Relaxed point defects in GdWN3 (Pna21)

Each is one defect in a periodic cell, named by the atoms that it adds and removes. Nearby atoms may have rearranged, and its site needn't be the most stable one. Unless it was free, the lattice is the bulk crystal's, which may come from another functional.

One N vacancy (Gd16N47W16, net moment 0.1 μB), relaxed in r2SCAN:
79
Lattice="0 10.9587 0 -5.6336 -5.4793 -7.9287 0 0 15.8575" pbc="T T T"
W -5.531 2.738 -7.783
Gd -5.418 -0.017 -5.919
Gd -5.355 5.437 -5.93
N -3.943 3.863 -4.354
N -3.936 -1.643 -4.281
W -2.983 -0.06 -3.818
W -2.979 5.424 -3.814
N -4.438 1.134 -3.636
N -4.45 6.601 -3.645
Gd -3.124 -2.797 -1.97
N -5.563 -2.28 -2.003
N -2.712 -0.444 -2.004
Gd -3.134 2.68 -1.974
N -5.53 3.213 -2.023
N -2.725 5.023 -2.021
N -4.508 -4.344 -0.383
N -4.486 1.143 -0.377
N -1.668 1.611 -0.379
N -1.689 7.104 -0.393
W -2.78 -0.011 0.142
W -0.083 2.575 0.05
W -5.532 2.682 0.128
W -2.68 5.535 0.146
W -5.507 -2.791 0.151
N -3.99 -1.607 0.333
N -1.174 -1.136 0.306
N -4.033 3.899 0.318
N -1.171 4.367 0.302
N -2.915 0.469 1.937
N -0.03 2.363 1.901
Gd -5.369 -0.048 2.01
Gd -2.572 2.816 2.013
Gd -5.354 5.409 1.963
N -2.903 5.942 1.952
N -0.082 7.786 1.951
Gd -2.526 8.284 1.983
N -3.935 -1.611 3.57
N -3.951 3.871 3.581
N -1.138 4.359 3.594
N -1.126 9.851 3.596
W -2.978 -0.044 4.115
W -0.15 2.816 4.113
W -2.987 5.433 4.108
W -0.157 8.289 4.102
N -4.439 1.145 4.271
N -1.614 1.602 4.263
N -4.445 6.62 4.29
N -1.618 7.093 4.274
Gd -3.101 -2.824 5.927
N -5.536 -2.248 5.925
N -2.771 -0.45 5.94
Gd -0.29 0.058 5.946
Gd -3.13 2.704 5.945
N -5.526 3.199 5.9
N -2.727 5.03 5.909
Gd -0.3 5.55 5.963
N -4.436 -4.229 7.533
N -1.646 7.075 7.508
N -4.488 1.124 7.551
N -1.674 1.65 7.585
W -2.698 0.149 8.013
W -2.665 5.535 8.083
N -1.3 -1.166 8.226
N -4.005 3.91 8.237
N -1.181 4.356 8.265
N -3.01 0.377 9.843
N -0.116 2.286 9.891
Gd -2.556 2.784 9.929
N -2.92 5.978 9.872
N -0.117 7.779 9.874
Gd -2.535 8.306 9.931
N -1.134 4.367 11.512
N -1.13 9.855 11.511
W -0.161 2.815 12.035
W -0.172 8.28 12.025
N -1.628 1.62 12.211
N -1.635 7.103 12.206
Gd -0.302 0.036 13.886
Gd -0.284 5.562 13.911
